Relaxed structures: I4/mmm WSi2(001) on C2/m In2Si2O7(010)

6 cells of WSi2(001) on 2 of In2Si2O7(010), with [1-20] along [101]; the film is strained by +1.3% and −2.3% in the plane and +0.3% along its normal. The learned potential PET-MAD placed the film on the substrate, for up to three pairs of terminations. DFT then relaxed up to 6 Å on each side of the interface, with the rest of the substrate held and the rest of the film rigid, and the same atoms of each slab alone.

The interface (20 In, 70 O, 56 Si and 18 W atoms), relaxed in r2SCAN+rVV10:
164
Lattice="3.2356 6.4791 0 -6.1727 6.4791 0 0 0 46.08" pbc="T T F"
O 0.711 1.803 6.928
O -2.183 4.679 6.926
O -0.757 8.283 6.928
O -3.651 11.158 6.926
In -0.737 3.241 7.037
In -2.205 9.721 7.037
O -3.821 6.48 8.03
O 0.883 6.48 8.03
Si -3.026 5.078 8.277
Si 1.678 5.078 8.277
Si -4.616 7.881 8.277
Si 0.088 7.881 8.277
O -1.916 2.439 8.552
O 0.444 4.042 8.553
O -3.385 8.919 8.552
O -1.024 10.521 8.553
O 0.632 1.422 9.632
O -2.104 5.057 9.633
O -0.836 7.901 9.632
O -3.572 11.536 9.633
In -0.736 3.241 10.128
In -2.205 9.72 10.128
In -0.001 0.001 11.043
In -1.469 6.48 11.043
O -1.404 1.713 11.397
O -0.067 4.766 11.399
O -2.873 8.192 11.397
O -1.535 11.245 11.399
O -3.086 3.24 12.726
O 1.618 3.24 12.726
Si -3.831 4.668 12.726
Si 0.873 4.668 12.726
O -2.637 5.768 12.726
O 2.067 5.768 12.726
O -5.004 7.191 12.726
O -0.3 7.191 12.726
Si -3.81 8.29 12.726
Si 0.894 8.29 12.726
O -1.419 1.716 14.072
O -0.05 4.764 14.072
O -2.888 8.195 14.072
O -1.518 11.243 14.072
In 0 0 14.386
In -1.469 6.479 14.386
In -0.734 3.24 15.377
In -2.203 9.719 15.377
O 0.685 1.524 15.69
O -2.153 4.955 15.69
O -0.784 8.003 15.69
O -3.622 11.434 15.69
O -1.903 2.528 17.037
O 0.434 3.951 17.037
Si -3.075 5.051 17.037
Si 1.629 5.051 17.037
O -3.821 6.479 17.037
O 0.883 6.479 17.037
Si -4.566 7.908 17.037
Si 0.138 7.908 17.037
O -3.371 9.007 17.037
O -1.034 10.43 17.037
O 0.685 1.524 18.383
O -2.153 4.955 18.383
O -0.784 8.003 18.383
O -3.622 11.434 18.383
In -0.734 3.24 18.697
In -2.203 9.719 18.697
In 0 0 19.687
In -1.469 6.479 19.687
O -1.419 1.716 20.001
O -0.05 4.764 20.001
O -2.888 8.195 20.001
O -1.518 11.243 20.001
O -3.086 3.24 21.347
O 1.618 3.24 21.347
Si -3.831 4.668 21.347
Si 0.873 4.668 21.347
O -2.637 5.768 21.347
O 2.067 5.768 21.347
O -5.004 7.191 21.347
O -0.3 7.191 21.347
Si -3.81 8.29 21.347
Si 0.894 8.29 21.347
O -1.405 1.684 22.679
O -0.034 4.759 22.691
O -2.902 8.199 22.691
O -1.533 11.275 22.679
In 0 0 23.022
In -1.469 6.479 23.034
In -0.763 3.186 23.949
In -2.173 9.773 23.949
O -2.062 4.865 24.295
O -0.875 8.094 24.294
O 0.692 1.396 24.456
O -3.628 11.563 24.456
O 0.402 3.825 25.546
O 0.472 6.395 25.488
O -3.409 6.564 25.488
O -3.339 9.135 25.545
O -1.943 2.415 25.598
Si 1.393 5.098 25.604
Si -4.33 7.862 25.604
O -0.994 10.544 25.598
Si -2.935 5.036 25.664
Si -0.002 7.924 25.664
O -1.976 4.902 27.009
O -0.961 8.058 27.009
O 2.008 5.067 27.124
O -4.944 7.892 27.124
In -0.567 2.921 27.218
In -2.37 10.039 27.218
Si -1.82 4.879 28.741
Si -1.117 8.081 28.741
Si 1.697 4.976 28.818
Si -4.467 5.106 28.841
Si 1.532 7.852 28.841
Si -4.634 7.984 28.818
W 0.043 3.289 30.012
W -2.979 9.671 30.012
W 0.001 0.001 30.24
W -3.086 3.24 30.208
W 0.056 6.394 30.196
W -2.992 6.565 30.196
Si -1.498 4.834 31.438
Si 1.642 4.801 31.42
Si -4.62 4.855 31.409
Si -1.438 8.126 31.438
Si 1.684 8.105 31.409
Si -4.579 8.159 31.421
Si 0.001 0.001 32.748
Si 0.046 3.241 32.741
Si -2.982 9.718 32.741
Si -3.086 3.24 32.75
Si -3.041 6.483 32.751
Si 0.105 6.476 32.751
W -1.543 1.621 34.057
W -4.629 4.86 34.057
W -1.493 4.86 34.057
W 1.643 4.86 34.057
W -4.579 8.1 34.057
W -1.443 8.1 34.057
Si -3.084 3.239 35.351
Si 0.052 3.239 35.351
Si -6.171 6.479 35.351
Si -3.035 6.479 35.351
Si 0.101 6.479 35.351
Si -2.985 9.718 35.351
Si -1.539 1.618 36.66
Si -4.625 4.857 36.66
Si -1.489 4.857 36.66
Si 1.647 4.857 36.66
Si -4.576 8.097 36.66
Si -1.44 8.097 36.66
W -3.083 3.238 37.907
W 0.053 3.238 37.907
W -6.169 6.478 37.907
W -3.033 6.478 37.907
W 0.103 6.478 37.907
W -2.983 9.717 37.907
Si -1.536 1.617 39.2
Si -4.622 4.857 39.2
Si -1.486 4.857 39.2
Si 1.65 4.857 39.2
Si -4.573 8.097 39.2
Si -1.437 8.097 39.2

The strained slab of I4/mmm WSi2(001) alone (36 Si and 18 W atoms), relaxed in r2SCAN+rVV10:
54
Lattice="3.2356 6.4791 0 -6.1727 6.4791 0 0 0 24" pbc="T T F"
Si -1.542 1.624 6.845
Si -4.629 4.863 6.845
Si -1.493 4.864 6.845
Si 1.643 4.864 6.845
Si -4.579 8.103 6.845
Si -1.443 8.103 6.845
W 0 0.004 8.123
W -3.086 3.244 8.123
W 0.05 3.244 8.123
W -3.036 6.484 8.123
W 0.1 6.484 8.123
W -2.987 9.723 8.123
Si -1.543 1.624 9.385
Si -4.629 4.864 9.385
Si -1.493 4.864 9.385
Si 1.643 4.864 9.385
Si -4.579 8.103 9.385
Si -1.443 8.103 9.385
Si 0 0.005 10.687
Si -3.086 3.245 10.687
Si 0.05 3.245 10.687
Si -3.037 6.484 10.687
Si 0.1 6.484 10.687
Si -2.987 9.724 10.687
W -1.543 1.625 11.999
W -4.629 4.865 11.999
W -1.493 4.865 11.999
W 1.643 4.865 11.999
W -4.58 8.104 11.999
W -1.444 8.104 11.999
Si 0.001 0.004 13.293
Si -3.085 3.244 13.293
Si 0.051 3.244 13.293
Si -3.035 6.484 13.293
Si 0.101 6.484 13.293
Si -2.985 9.723 13.293
Si -1.54 1.622 14.602
Si -4.626 4.862 14.602
Si -1.49 4.862 14.602
Si 1.646 4.862 14.602
Si -4.576 8.101 14.602
Si -1.44 8.101 14.602
W -3.083 3.243 15.85
W 0.053 3.243 15.85
W -6.169 6.482 15.85
W -3.033 6.482 15.85
W 0.103 6.482 15.85
W -2.984 9.722 15.85
Si -1.536 1.622 17.142
Si -4.623 4.862 17.142
Si -1.487 4.862 17.142
Si 1.649 4.862 17.142
Si -4.573 8.101 17.142
Si -1.437 8.101 17.142
